Relaxed structures from a DFT study of Ge on P's site at the intrinsic stacking fault on (111) in AlP (F-43m)

They can include metastable forms, forms that only their symmetry keeps from distorting, and reference structures, such as a clean host or a free molecule. Many lattices were held, and may come from another functional. Learned potentials proposed many of the starting structures, and made any amorphous part.

A periodic cell with the fault and a point defect at one site (96 Al, 1 Ge and 95 P atoms, charge -1), relaxed in r2SCAN:
192
Lattice="11.6084 -6.7021 0 0 13.4042 0 0 0 25.2968" pbc="T T T"
P 9.673 -3.352 2.353
P 5.8 -3.348 2.352
P 0 0 2.354
P 3.87 0 2.353
P 7.74 0 2.359
P 1.936 3.351 2.353
P 5.81 3.354 2.352
P 9.675 3.35 2.353
P 0.001 6.696 2.352
P 3.87 6.702 2.359
P 7.739 6.703 2.353
P 1.935 10.052 2.353
Al 7.734 -4.465 3.141
Al 1.936 -1.117 3.147
Al 0.001 2.234 3.148
Al 3.875 2.237 3.141
Al 9.674 5.584 3.147
Al 0.001 8.93 3.141
Al 5.803 -1.116 3.151
Al 9.674 -1.119 3.152
Al 7.741 2.235 3.152
Al 1.935 5.583 3.151
Al 5.806 5.586 3.152
Al 3.868 8.937 3.151
P 7.73 -4.463 5.502
P 1.934 -1.117 5.51
P 5.802 -1.116 5.518
P 9.674 -1.121 5.518
P 0 2.233 5.51
P 3.879 2.239 5.502
P 7.742 2.235 5.518
P 1.935 5.581 5.518
P 5.808 5.587 5.518
P 9.675 5.585 5.51
P 0.001 8.925 5.501
P 3.867 8.937 5.518
Al 9.663 -5.579 6.297
Al 3.865 -2.231 6.315
Al 7.736 -2.235 6.311
Al 1.946 1.123 6.297
Al 5.806 1.12 6.311
Al 9.677 1.114 6.311
Al 0.001 4.462 6.316
Al 3.873 4.467 6.311
Al 7.744 4.471 6.316
Al 1.933 7.816 6.311
Al 5.804 7.822 6.311
Al 0 11.157 6.297
P 9.666 -5.581 8.643
P 1.943 1.121 8.643
P 0 11.161 8.643
P 3.863 -2.231 8.682
P 7.737 -2.236 8.676
P 5.804 1.119 8.676
P 9.676 1.116 8.676
P 0 4.46 8.682
P 3.871 4.466 8.676
P 7.745 4.471 8.682
P 1.933 7.818 8.676
P 5.805 7.821 8.676
Al 9.67 -3.364 9.48
Al 5.799 -3.348 9.477
Al 0 0 9.453
Al 3.86 0.009 9.48
Al 7.739 0 9.471
Al 1.938 3.338 9.48
Al 5.81 3.354 9.477
Al 9.686 3.354 9.48
Al 0 6.695 9.477
Al 3.87 6.702 9.471
Al 7.748 6.711 9.48
Al 1.922 10.056 9.48
Ge 0 -0.001 11.85
P 7.739 0 11.845
P 3.87 6.702 11.845
P 5.795 -3.346 11.853
P 9.649 -3.332 11.854
P 3.899 0.012 11.854
P 9.669 3.319 11.854
P 1.96 3.37 11.854
P 5.814 3.356 11.853
P 0 6.691 11.853
P 7.71 6.714 11.854
P 1.939 10.022 11.854
Al 3.854 -2.225 12.632
Al 7.729 -2.224 12.636
Al 5.818 1.12 12.636
Al 9.67 1.102 12.636
Al 0 4.449 12.632
Al 3.88 4.478 12.636
Al 7.754 4.477 12.632
Al 1.939 7.805 12.636
Al 5.79 7.822 12.636
Al 9.658 -5.577 12.651
Al 1.95 1.125 12.65
Al 0 11.152 12.651
P 9.654 -5.574 15.042
P 3.863 -2.231 15.019
P 7.735 -2.231 15.02
P 1.955 1.128 15.042
P 5.81 1.119 15.02
P 9.674 1.111 15.02
P 0 4.46 15.019
P 3.874 4.471 15.02
P 7.746 4.471 15.019
P 1.935 7.813 15.02
P 5.8 7.821 15.02
P 0 11.147 15.042
Al 9.668 -3.351 15.81
Al 5.798 -3.348 15.798
Al 0 0 15.771
Al 3.873 0.005 15.81
Al 7.739 0 15.803
Al 9.677 3.345 15.81
Al 1.941 3.351 15.81
Al 5.811 3.354 15.798
Al 0 6.694 15.798
Al 3.87 6.702 15.803
Al 7.736 6.707 15.81
Al 1.932 10.048 15.81
P 5.805 -3.352 18.176
P 9.674 -3.346 18.185
P 0.001 0 18.16
P 3.875 -0.003 18.184
P 7.74 0 18.179
P 9.669 3.348 18.185
P 1.935 3.357 18.184
P 5.804 3.35 18.176
P 0.001 6.702 18.176
P 3.87 6.702 18.179
P 7.734 6.699 18.185
P 1.94 10.05 18.185
Al 7.74 -4.469 18.962
Al 1.931 -1.115 18.957
Al 5.807 -1.12 18.966
Al 9.675 -1.114 18.966
Al 0.001 2.229 18.957
Al 3.87 2.233 18.962
Al 7.737 2.233 18.966
Al 1.935 5.588 18.966
Al 5.803 5.582 18.966
Al 9.678 5.587 18.957
Al 0.001 8.936 18.962
Al 3.873 8.935 18.966
P 7.739 -4.468 21.336
P 1.935 -1.117 21.332
P 5.807 -1.118 21.339
P 9.674 -1.115 21.339
P 0.001 2.233 21.332
P 3.87 2.234 21.336
P 7.738 2.233 21.339
P 1.935 5.587 21.339
P 5.803 5.584 21.339
P 9.675 5.585 21.332
P 0.001 8.936 21.336
P 3.872 8.935 21.339
Al 9.675 -5.586 22.121
Al 3.869 -2.234 22.121
Al 7.741 -2.235 22.125
Al 1.935 1.116 22.121
Al 5.804 1.116 22.125
Al 9.674 1.118 22.125
Al 0.001 4.466 22.121
Al 3.869 4.467 22.125
Al 7.741 4.469 22.121
Al 1.935 7.82 22.125
Al 5.806 7.818 22.125
Al 0.001 11.171 22.121
P 9.674 -5.585 24.492
P 3.869 -2.233 24.491
P 7.739 -2.234 24.495
P 1.936 1.117 24.492
P 5.805 1.117 24.495
P 9.674 1.116 24.495
P 0.001 4.466 24.491
P 3.871 4.468 24.495
P 7.741 4.469 24.491
P 1.936 7.818 24.495
P 5.805 7.819 24.495
P 0.001 11.17 24.492
Al 9.675 -3.352 25.283
Al 5.802 -3.35 25.282
Al 0.001 0 25.283
Al 3.87 0 25.283
Al 7.74 0 25.287
Al 1.935 3.35 25.283
Al 5.808 3.352 25.282
Al 9.675 3.351 25.283
Al 0.001 6.699 25.282
Al 3.87 6.702 25.287
Al 7.74 6.702 25.283
Al 1.935 10.053 25.283

A periodic cell with the fault and a point defect at one site (96 Al, 1 Ge and 95 P atoms, charge -1), relaxed in r2SCAN:
192
Lattice="11.6084 -6.7021 0 0 13.4042 0 0 0 25.2968" pbc="T T T"
P 9.674 -3.352 2.359
P -0.001 -0.001 2.356
P 3.869 -0.001 2.356
P 7.738 0 2.355
P 11.607 -0.002 2.355
P 5.803 3.35 2.359
P 1.934 3.35 2.356
P 9.674 3.35 2.355
P 3.869 6.701 2.355
P 7.738 6.702 2.355
P 1.934 10.053 2.359
P 5.803 10.052 2.355
Al 1.934 -1.117 3.147
Al 5.804 -1.118 3.146
Al 9.672 -1.117 3.146
Al 0 2.233 3.147
Al 3.868 2.233 3.147
Al 7.74 2.234 3.146
Al 1.934 5.584 3.146
Al 5.805 5.585 3.146
Al 9.673 5.584 3.146
Al -0.001 8.934 3.146
Al 3.869 8.934 3.146
Al 7.737 8.936 3.146
P 7.736 -4.467 5.513
P 1.935 -1.117 5.514
P 5.804 -1.117 5.514
P 9.671 -1.116 5.513
P 0 2.234 5.514
P 3.869 2.234 5.513
P 7.742 2.235 5.513
P 1.935 5.585 5.514
P 5.807 5.586 5.513
P 9.674 5.585 5.514
P 0 8.933 5.513
P 3.869 8.933 5.513
Al 9.671 -5.583 6.304
Al 7.738 -2.234 6.31
Al 11.605 -2.233 6.304
Al 1.935 1.117 6.31
Al 5.807 1.119 6.304
Al 9.674 1.117 6.31
Al 3.873 4.469 6.304
Al 7.74 4.468 6.31
Al 1.935 7.818 6.309
Al 5.804 7.819 6.31
Al 0.001 11.167 6.304
Al 3.869 11.166 6.304
P 9.669 -5.582 8.665
P 7.741 -2.234 8.676
P 11.604 -2.23 8.665
P 1.936 1.118 8.67
P 5.81 1.12 8.665
P 9.674 1.118 8.675
P 3.875 4.472 8.665
P 7.739 4.468 8.676
P 1.935 7.821 8.676
P 5.805 7.82 8.675
P 0.001 11.165 8.665
P 3.87 11.165 8.665
Al 5.805 -3.35 9.476
Al 9.677 -3.352 9.478
Al 3.879 -0.004 9.461
Al 7.739 0.001 9.476
Al 1.936 3.361 9.461
Al 5.803 3.35 9.478
Al 9.675 3.352 9.476
Al 0.001 6.703 9.476
Al 3.87 6.702 9.476
Al 7.74 6.703 9.476
Al 11.601 6.698 9.461
Al 1.936 10.056 9.478
P 5.806 -3.35 11.848
P 3.878 -0.003 11.814
P 7.74 0.001 11.847
P 1.936 3.361 11.814
P 9.674 3.352 11.848
P 0.002 6.703 11.847
P 3.87 6.704 11.847
P 7.74 6.703 11.848
P 11.602 6.699 11.814
P 9.68 -3.353 11.851
P 5.8 3.349 11.851
P 1.936 10.061 11.851
Al 7.744 -2.236 12.644
Al 1.936 1.118 12.628
Al 5.796 1.109 12.65
Al 9.675 1.118 12.644
Al 0.014 4.465 12.65
Al 3.858 4.465 12.65
Al 7.736 4.467 12.644
Al 1.936 7.825 12.644
Al 5.805 7.82 12.644
Al 9.684 7.811 12.65
Al 3.874 -2.22 12.65
Al 11.606 4.482 12.65
P 7.749 -2.238 15.02
P 11.606 -2.202 15.023
Ge 1.935 1.117 15.027
P 5.834 1.105 15.024
P 9.675 1.118 15.018
P 3.874 4.5 15.023
P 7.731 4.464 15.02
P 11.584 4.451 15.023
P 1.936 7.831 15.02
P 5.805 7.82 15.018
P 9.646 7.807 15.023
P 3.896 11.153 15.024
Al 5.816 -3.359 15.801
Al 9.69 -3.359 15.792
Al 3.886 -0.008 15.818
Al 7.753 -0.004 15.801
Al 5.79 3.343 15.792
Al 9.664 3.343 15.801
Al 1.936 3.369 15.818
Al -0.001 6.717 15.801
Al 3.873 6.717 15.801
Al 7.727 6.698 15.801
Al 11.594 6.694 15.818
Al 1.936 10.072 15.792
P 5.812 -3.352 18.179
P 9.679 -3.354 18.171
P 3.893 -0.013 18.203
P 7.744 -0.006 18.178
P 5.8 3.348 18.171
P 1.935 3.378 18.202
P 9.667 3.35 18.178
P 0.003 6.709 18.178
P 3.867 6.709 18.178
P 7.735 6.696 18.178
P 11.586 6.689 18.203
P 1.935 10.059 18.171
Al 7.745 -4.472 18.957
Al 1.935 -1.107 18.955
Al 5.813 -1.122 18.981
Al 9.68 -1.12 18.957
Al 0.009 2.23 18.955
Al 3.862 2.23 18.955
Al 7.734 2.231 18.957
Al 1.935 5.595 18.981
Al 5.799 5.583 18.957
Al 9.666 5.581 18.981
Al 0 8.943 18.957
Al 3.871 8.943 18.957
P 1.935 -1.118 21.336
P 9.677 -1.119 21.334
P 0 2.234 21.336
P 3.87 2.234 21.335
P 7.736 2.231 21.334
P 5.801 5.583 21.334
P -0.001 8.939 21.334
P 3.87 8.939 21.334
P 7.742 8.933 21.334
P 5.814 -1.123 21.353
P 1.934 5.596 21.353
P 9.663 5.579 21.353
Al 9.676 -5.587 22.123
Al 3.869 -2.232 22.123
Al 7.747 -2.24 22.128
Al 1.935 1.116 22.119
Al 5.802 1.115 22.123
Al 9.674 1.116 22.117
Al 0.002 4.466 22.123
Al 3.867 4.466 22.123
Al 7.731 4.463 22.128
Al 1.934 7.828 22.128
Al 5.804 7.819 22.117
Al 0 11.172 22.123
P 7.742 -2.238 24.5
P 1.934 1.116 24.494
P 5.804 1.116 24.496
P 9.673 1.116 24.492
P -0.001 4.467 24.496
P 3.869 4.467 24.496
P 7.734 4.465 24.5
P 1.934 7.823 24.5
P 5.804 7.818 24.492
P 9.673 7.818 24.496
P -0.001 11.169 24.496
P 3.869 11.169 24.496
Al 9.676 -3.354 25.287
Al 0 -0.001 25.282
Al 3.869 -0.001 25.282
Al 7.739 -0.001 25.281
Al 1.934 3.35 25.282
Al 5.801 3.348 25.287
Al 9.673 3.35 25.281
Al -0.001 6.702 25.281
Al 3.869 6.702 25.281
Al 7.738 6.701 25.281
Al 1.934 10.055 25.287
Al 5.804 10.052 25.281

A periodic cell with the fault and a point defect at one site (96 Al, 1 Ge and 95 P atoms, charge -1), relaxed in r2SCAN:
192
Lattice="11.6084 -6.7021 0 0 13.4042 0 0 0 25.2968" pbc="T T T"
P 9.664 -3.346 2.342
P 5.812 3.356 2.342
P 1.934 10.042 2.342
P 5.801 -3.35 2.358
P -0.001 0 2.352
P 3.868 0 2.352
P 7.736 0.001 2.358
P 11.607 -0.003 2.358
P 1.934 3.35 2.352
P 9.675 3.352 2.358
P 3.868 6.699 2.358
P 7.74 6.703 2.358
Al 11.596 -4.462 3.14
Al 3.88 2.24 3.14
Al 1.933 12.274 3.14
Al 7.737 -4.466 3.151
Al 5.799 -1.115 3.155
Al 9.67 -1.118 3.151
Al 7.738 2.236 3.151
Al 1.934 5.58 3.155
Al 5.806 5.584 3.151
Al 9.676 5.587 3.155
Al 0.001 8.934 3.151
Al 3.867 8.934 3.151
P 7.74 -4.467 5.517
P 11.598 -4.462 5.488
P 5.801 -1.115 5.521
P 9.673 -1.118 5.517
P 3.878 2.24 5.487
P 7.737 2.235 5.517
P 1.934 5.583 5.521
P 5.804 5.584 5.517
P 9.676 5.587 5.521
P 0 8.937 5.517
P 3.868 8.937 5.517
P 1.934 12.277 5.488
Al 9.682 -5.58 6.316
Al 3.861 -2.229 6.316
Al 7.737 -2.233 6.312
Al 1.934 1.117 6.29
Al 5.795 1.123 6.316
Al 9.673 1.117 6.306
Al -0.001 4.459 6.316
Al 3.869 4.459 6.316
Al 7.74 4.469 6.312
Al 1.934 7.818 6.312
Al 5.804 7.82 6.306
Al 0.008 11.175 6.316
P 7.746 -2.237 8.681
P 11.601 -2.204 8.683
Ge 1.934 1.118 8.679
P 5.834 1.11 8.683
P 9.674 1.118 8.673
P 11.588 4.447 8.683
P 3.878 4.499 8.683
P 7.733 4.465 8.681
P 1.935 7.828 8.681
P 5.805 7.82 8.673
P 9.644 7.813 8.683
P 3.892 11.149 8.683
Al 9.686 -3.356 9.466
Al 3.887 -0.009 9.474
Al 7.753 -0.001 9.465
Al 11.604 0.014 9.465
Al 5.793 3.345 9.466
Al 9.666 3.342 9.466
Al 1.935 3.371 9.474
Al 3.875 6.716 9.465
Al 7.726 6.701 9.465
Al 11.592 6.693 9.475
Al 5.813 10.044 9.465
Al 1.936 10.068 9.466
P 5.81 -3.352 11.85
P 7.745 -0.001 11.85
P 9.671 3.35 11.85
P 0.001 6.708 11.85
P 3.871 6.708 11.85
P 7.736 6.701 11.85
P 9.68 -3.353 11.852
P 3.891 -0.01 11.868
P 5.8 3.349 11.852
P 1.936 3.375 11.868
P 11.59 6.692 11.869
P 1.936 10.061 11.852
Al 3.876 -2.232 12.646
Al 7.745 -2.236 12.635
Al 1.936 1.118 12.604
Al 5.808 1.113 12.646
Al 9.675 1.118 12.638
Al 0.005 4.474 12.646
Al 3.868 4.474 12.646
Al 7.735 4.466 12.635
Al 11.604 4.47 12.647
Al 1.936 7.826 12.635
Al 5.806 7.82 12.638
Al 9.673 7.816 12.646
P 9.671 -5.581 15.028
P 7.74 -2.232 15.019
P 11.605 -2.231 15.028
P 1.936 1.118 15.001
P 5.81 1.121 15.028
P 9.675 1.118 15.021
P 3.876 4.471 15.028
P 7.742 4.47 15.019
P 1.937 7.819 15.019
P 5.806 7.82 15.021
P 0.002 11.166 15.028
P 3.871 11.166 15.028
Al 5.806 -3.351 15.805
Al 9.672 -3.348 15.809
Al 0.005 0.003 15.795
Al 3.867 0.003 15.795
Al 7.742 0.001 15.806
Al 1.936 3.347 15.795
Al 5.809 3.354 15.809
Al 9.675 3.351 15.806
Al 0.001 6.704 15.805
Al 3.872 6.704 15.806
Al 7.739 6.703 15.806
Al 1.936 10.05 15.809
P 5.806 -3.352 18.178
P 9.674 -3.351 18.181
P 0.002 0.001 18.171
P 3.869 0.001 18.171
P 7.741 0 18.178
P 1.936 3.35 18.171
P 5.806 3.351 18.181
P 9.674 3.35 18.178
P 0.001 6.703 18.178
P 3.871 6.703 18.178
P 7.739 6.702 18.178
P 1.936 10.052 18.181
Al 7.74 -4.469 18.967
Al 1.936 -1.115 18.962
Al 5.803 -1.116 18.961
Al 9.675 -1.117 18.967
Al 0.002 2.233 18.962
Al 3.869 2.233 18.962
Al 7.74 2.233 18.967
Al 1.936 5.583 18.961
Al 5.805 5.585 18.967
Al 9.677 5.586 18.961
Al 0 8.936 18.967
Al 3.871 8.936 18.967
P 1.934 -1.117 21.333
P 5.802 -1.117 21.331
P 9.673 -1.117 21.337
P 0 2.233 21.333
P 3.869 2.233 21.333
P 7.739 2.233 21.337
P 1.935 5.582 21.331
P 5.804 5.585 21.337
P 9.675 5.585 21.331
P -0.001 8.935 21.337
P 3.87 8.935 21.337
P 7.738 8.935 21.337
Al 9.674 -5.586 22.124
Al 3.869 -2.234 22.124
Al 7.736 -2.233 22.123
Al 1.934 1.116 22.125
Al 5.803 1.116 22.124
Al 9.674 1.116 22.129
Al 0 4.467 22.124
Al 3.869 4.467 22.124
Al 7.741 4.469 22.123
Al 1.935 7.815 22.123
Al 5.804 7.818 22.129
Al 0 11.17 22.124
P 9.672 -5.586 24.491
P 7.733 -2.232 24.489
P 11.607 -2.235 24.491
P 1.934 1.116 24.493
P 5.803 1.117 24.491
P 9.673 1.116 24.497
P 3.869 4.467 24.491
P 7.743 4.47 24.489
P 1.934 7.813 24.489
P 5.803 7.818 24.497
P -0.001 11.169 24.491
P 3.868 11.169 24.491
Al 5.802 -3.351 25.288
Al 9.668 -3.349 25.278
Al 3.869 -0.001 25.286
Al 7.736 0 25.288
Al 1.934 3.351 25.286
Al 5.808 3.353 25.278
Al 9.674 3.351 25.288
Al -0.001 6.699 25.288
Al 3.868 6.699 25.288
Al 7.74 6.702 25.288
Al 11.607 6.701 25.286
Al 1.934 10.047 25.278

A periodic cell with the fault and a point defect at one site (96 Al, 1 Ge and 95 P atoms, charge -1), relaxed in r2SCAN:
192
Lattice="11.6084 -6.7021 0 0 13.4042 0 0 0 25.2968" pbc="T T T"
P 5.809 -3.353 2.363
P 9.674 -3.351 2.359
P 0.001 0 2.356
P 3.87 0 2.359
P 7.74 0 2.355
P 5.801 3.349 2.363
P 1.935 3.351 2.359
P 9.674 3.351 2.359
P 0.001 6.707 2.363
P 3.87 6.702 2.355
P 7.739 6.702 2.359
P 1.935 10.053 2.359
Al 7.742 -4.47 3.15
Al 1.935 -1.116 3.145
Al 5.805 -1.117 3.144
Al 9.674 -1.116 3.144
Al 0.001 2.233 3.145
Al 3.867 2.233 3.15
Al 7.739 2.234 3.144
Al 1.936 5.586 3.144
Al 5.804 5.585 3.144
Al 9.675 5.586 3.145
Al 0.001 8.939 3.15
Al 3.87 8.936 3.144
P 7.741 -4.468 5.519
P 1.936 -1.117 5.516
P 5.806 -1.116 5.515
P 9.674 -1.117 5.515
P 0.001 2.234 5.516
P 3.87 2.234 5.519
P 7.741 2.233 5.515
P 1.937 5.585 5.515
P 5.805 5.586 5.515
P 9.675 5.585 5.516
P 0.002 8.937 5.519
P 3.871 8.936 5.515
Al 9.676 -5.585 6.308
Al 3.872 -2.234 6.304
Al 7.74 -2.233 6.306
Al 1.935 1.117 6.308
Al 5.806 1.118 6.306
Al 9.675 1.116 6.306
Al 0.001 4.469 6.303
Al 3.872 4.469 6.306
Al 7.74 4.468 6.304
Al 1.936 7.819 6.306
Al 5.805 7.82 6.306
Al 0.001 11.171 6.308
P 9.675 -5.585 8.674
P 3.873 -2.235 8.669
P 7.74 -2.233 8.673
P 1.937 1.117 8.674
P 5.808 1.118 8.673
P 9.675 1.116 8.673
P 0.002 4.47 8.669
P 3.873 4.469 8.673
P 7.739 4.467 8.669
P 1.937 7.818 8.673
P 5.805 7.82 8.673
P 0.002 11.17 8.674
Al 5.806 -3.351 9.474
Al 9.676 -3.348 9.469
Al 0.002 0 9.476
Al 3.873 -0.001 9.469
Al 7.741 0 9.475
Al 1.936 3.354 9.469
Al 5.806 3.351 9.474
Al 9.673 3.35 9.469
Al 0.002 6.702 9.474
Al 3.871 6.702 9.475
Al 7.739 6.701 9.469
Al 1.939 10.052 9.469
P 5.806 -3.351 11.847
P 9.675 -3.345 11.837
P 0.001 0 11.844
P 3.876 -0.003 11.837
P 7.741 0 11.847
P 9.67 3.348 11.837
P 1.936 3.357 11.837
P 5.805 3.351 11.847
P 0.002 6.702 11.847
P 3.871 6.702 11.847
P 7.735 6.699 11.837
P 1.942 10.05 11.837
Al 9.666 -5.58 12.633
Al 3.87 -2.234 12.648
Al 7.741 -2.235 12.647
Al 1.945 1.122 12.633
Al 5.805 1.116 12.647
Al 9.675 1.118 12.647
Al 0.001 4.467 12.647
Al 3.87 4.468 12.647
Al 7.741 4.468 12.648
Al 1.936 7.82 12.647
Al 5.806 7.818 12.647
Al 0.001 11.16 12.633
P 9.666 -5.581 14.988
P 3.868 -2.233 15.02
P 7.741 -2.235 15.019
P 1.944 1.122 14.988
P 5.804 1.115 15.019
P 9.674 1.118 15.019
P 0.001 4.465 15.02
P 3.869 4.467 15.019
P 7.742 4.469 15.02
P 1.936 7.82 15.019
P 5.806 7.818 15.019
P 0.001 11.16 14.988
Al 5.804 -3.351 15.809
Al 9.675 -3.362 15.816
Al 0.001 0 15.795
Al 3.861 0.004 15.816
Al 7.74 0 15.809
Al 1.935 3.341 15.816
Al 5.806 3.351 15.809
Al 9.682 3.356 15.816
Al 0.001 6.7 15.809
Al 3.87 6.702 15.809
Al 7.749 6.706 15.816
Al 1.927 10.059 15.816
P 5.81 -3.355 18.178
P 9.667 -3.323 18.183
Ge 0 -0.001 18.184
P 3.898 -0.01 18.183
P 7.739 -0.001 18.176
P 5.797 3.347 18.178
P 9.651 3.33 18.183
P 1.941 3.38 18.182
P 0 6.709 18.178
P 3.869 6.701 18.177
P 7.71 6.693 18.183
P 1.956 10.032 18.183
Al 7.75 -4.475 18.955
Al 1.95 -1.127 18.973
Al 5.816 -1.121 18.96
Al 9.67 -1.105 18.96
Al 3.858 2.227 18.955
Al 7.73 2.225 18.96
Al 0 2.252 18.973
Al 1.938 5.597 18.96
Al 5.792 5.581 18.96
Al 9.658 5.575 18.973
Al 0 8.948 18.955
Al 3.878 8.927 18.96
P 7.743 -4.471 21.333
P 5.807 -1.123 21.338
P 9.675 -1.111 21.338
P 3.864 2.231 21.333
P 7.732 2.233 21.338
P 1.931 5.59 21.338
P 5.799 5.579 21.338
P -0.001 8.941 21.333
P 3.875 8.935 21.338
P 1.957 -1.131 21.36
P -0.001 2.26 21.36
P 9.65 5.571 21.36
Al 9.682 -5.591 22.113
Al 3.876 -2.239 22.14
Al 7.744 -2.237 22.118
Al 1.925 1.111 22.114
Al 5.799 1.113 22.117
Al 9.672 1.122 22.118
Al -0.001 4.476 22.14
Al 3.863 4.465 22.118
Al 7.731 4.463 22.14
Al 1.935 7.824 22.117
Al 5.808 7.815 22.117
Al -0.001 11.18 22.113
P 9.673 -5.585 24.494
P 3.879 -2.24 24.512
P 7.742 -2.236 24.495
P 1.935 1.117 24.494
P 5.801 1.114 24.495
P 9.673 1.12 24.495
P 0 4.479 24.512
P 3.866 4.466 24.495
P 7.729 4.462 24.512
P 1.935 7.822 24.495
P 5.807 7.817 24.495
P 0 11.17 24.494
Al 5.812 -3.356 25.288
Al 9.676 -3.353 25.282
Al 0 0 25.278
Al 3.867 -0.002 25.282
Al 7.739 0 25.278
Al 1.932 3.349 25.282
Al 5.796 3.346 25.288
Al 9.674 3.353 25.282
Al 0 6.711 25.288
Al 3.869 6.702 25.278
Al 7.741 6.701 25.282
Al 1.934 10.056 25.282

A periodic cell with the fault and a point defect at one site (96 Al, 1 Ge and 95 P atoms, charge -1), relaxed in r2SCAN:
192
Lattice="11.6084 -6.7021 0 0 13.4042 0 0 0 25.2968" pbc="T T T"
P 5.812 -3.354 2.36
P 9.668 -3.321 2.363
Ge 0.001 0.001 2.36
P 3.898 -0.008 2.363
P 7.739 0.001 2.356
P 5.798 3.348 2.36
P 9.652 3.331 2.364
P 1.942 3.381 2.363
P 0 6.711 2.36
P 3.87 6.703 2.356
P 7.711 6.694 2.364
P 1.957 10.034 2.363
Al 7.751 -4.474 3.138
Al 5.817 -1.119 3.141
Al 9.671 -1.104 3.141
Al 3.858 2.228 3.138
Al 7.73 2.226 3.141
Al 1.939 5.598 3.141
Al 5.792 5.583 3.141
Al 3.879 8.928 3.141
Al 0 8.951 3.138
Al 1.95 -1.125 3.152
Al 0.001 2.253 3.152
Al 9.659 5.577 3.152
P 7.744 -4.469 5.516
P 1.958 -1.128 5.539
P 5.809 -1.12 5.52
P 9.676 -1.109 5.519
P 3.865 2.233 5.516
P 7.733 2.235 5.519
P 0 2.262 5.539
P 1.933 5.593 5.519
P 5.8 5.582 5.52
P 9.651 5.574 5.539
P 0 8.943 5.516
P 3.876 8.937 5.519
Al 9.683 -5.588 6.295
Al 3.877 -2.236 6.319
Al 7.745 -2.234 6.299
Al 1.926 1.114 6.295
Al 5.8 1.115 6.299
Al 9.673 1.125 6.299
Al 0 4.478 6.319
Al 3.864 4.468 6.299
Al 7.732 4.466 6.319
Al 1.936 7.827 6.299
Al 5.809 7.817 6.299
Al 0 11.183 6.295
P 9.673 -5.582 8.676
P 3.879 -2.237 8.691
P 7.741 -2.233 8.676
P 1.935 1.12 8.676
P 5.802 1.117 8.676
P 9.673 1.122 8.676
P 0 4.481 8.692
P 3.867 4.469 8.676
P 7.729 4.465 8.691
P 1.935 7.824 8.676
P 5.806 7.82 8.676
P 0 11.172 8.676
Al 5.811 -3.353 9.474
Al 9.675 -3.35 9.468
Al 0 0.003 9.466
Al 3.868 0.001 9.468
Al 7.739 0.002 9.466
Al 5.797 3.349 9.474
Al 1.933 3.352 9.468
Al 9.673 3.356 9.468
Al 0 6.713 9.474
Al 3.869 6.704 9.466
Al 7.74 6.703 9.468
Al 1.935 10.058 9.469
P 9.673 -3.349 11.849
P -0.001 0.002 11.847
P 3.869 0.002 11.849
P 7.738 0.002 11.847
P 1.934 3.353 11.849
P 9.673 3.353 11.849
P 3.869 6.704 11.847
P 7.738 6.705 11.849
P 1.934 10.055 11.849
P 5.807 -3.351 11.853
P 5.801 3.352 11.853
P -0.001 6.708 11.853
Al 9.674 -5.583 12.64
Al 3.869 -2.232 12.638
Al 7.74 -2.231 12.642
Al 1.934 1.119 12.64
Al 5.803 1.117 12.642
Al 9.672 1.12 12.642
Al -0.001 4.47 12.638
Al 3.867 4.471 12.642
Al 7.738 4.47 12.638
Al 1.935 7.822 12.642
Al 5.804 7.82 12.642
Al -0.001 11.173 12.64
P 9.673 -5.584 15.017
P 3.868 -2.232 15.014
P 7.738 -2.232 15.019
P 1.934 1.118 15.017
P 5.805 1.118 15.019
P 9.672 1.118 15.019
P -0.001 4.468 15.014
P 3.869 4.47 15.019
P 7.74 4.47 15.014
P 1.935 7.82 15.019
P 5.803 7.82 15.019
P -0.001 11.172 15.017
Al 5.801 -3.349 15.804
Al 9.673 -3.349 15.806
Al -0.001 0.001 15.807
Al 3.869 0.001 15.805
Al 7.738 0.001 15.81
Al 1.934 3.353 15.806
Al 5.806 3.354 15.804
Al 9.673 3.352 15.806
Al -0.001 6.701 15.804
Al 3.869 6.703 15.81
Al 7.738 6.703 15.806
Al 1.934 10.054 15.806
P 9.673 -3.351 18.172
P 5.799 -3.348 18.17
P 0 0 18.174
P 3.869 0.001 18.172
P 7.739 0 18.178
P 1.935 3.351 18.172
P 5.809 3.354 18.17
P 9.674 3.351 18.172
P 0 6.696 18.17
P 3.869 6.702 18.178
P 7.738 6.703 18.172
P 1.934 10.053 18.172
Al 7.733 -4.465 18.959
Al 1.935 -1.117 18.967
Al 5.802 -1.116 18.97
Al 9.673 -1.119 18.97
Al 0 2.235 18.967
Al 3.875 2.237 18.959
Al 7.74 2.235 18.97
Al 1.935 5.583 18.97
Al 5.805 5.586 18.97
Al 9.673 5.585 18.967
Al 0 8.93 18.959
Al 3.868 8.937 18.97
P 7.73 -4.463 21.32
P 1.934 -1.117 21.329
P 5.802 -1.116 21.336
P 9.674 -1.12 21.336
P 0 2.233 21.33
P 3.879 2.239 21.32
P 7.742 2.235 21.336
P 1.935 5.582 21.336
P 5.807 5.586 21.336
P 9.674 5.585 21.329
P 0 8.925 21.32
P 3.867 8.937 21.336
Al 9.662 -5.579 22.117
Al 3.866 -2.232 22.133
Al 7.736 -2.235 22.129
Al 1.947 1.123 22.117
Al 5.805 1.119 22.129
Al 9.676 1.114 22.129
Al 0 4.463 22.133
Al 3.873 4.467 22.129
Al 7.743 4.47 22.133
Al 1.933 7.817 22.129
Al 5.803 7.821 22.129
Al 0 11.156 22.117
P 9.665 -5.58 24.464
P 3.867 -2.233 24.498
P 7.74 -2.235 24.495
P 1.945 1.122 24.464
P 5.804 1.117 24.495
P 9.675 1.118 24.495
P 0.001 4.465 24.498
P 3.87 4.467 24.495
P 7.742 4.47 24.498
P 1.935 7.82 24.495
P 5.806 7.819 24.495
P 0.001 11.159 24.464
Al 5.803 -3.35 25.288
Al 9.674 -3.361 25.293
Al 0.001 0 25.268
Al 3.861 0.005 25.293
Al 7.739 0 25.284
Al 1.935 3.341 25.293
Al 5.807 3.352 25.288
Al 9.683 3.356 25.293
Al 0.001 6.7 25.288
Al 3.87 6.702 25.284
Al 7.748 6.707 25.293
Al 1.927 10.058 25.293
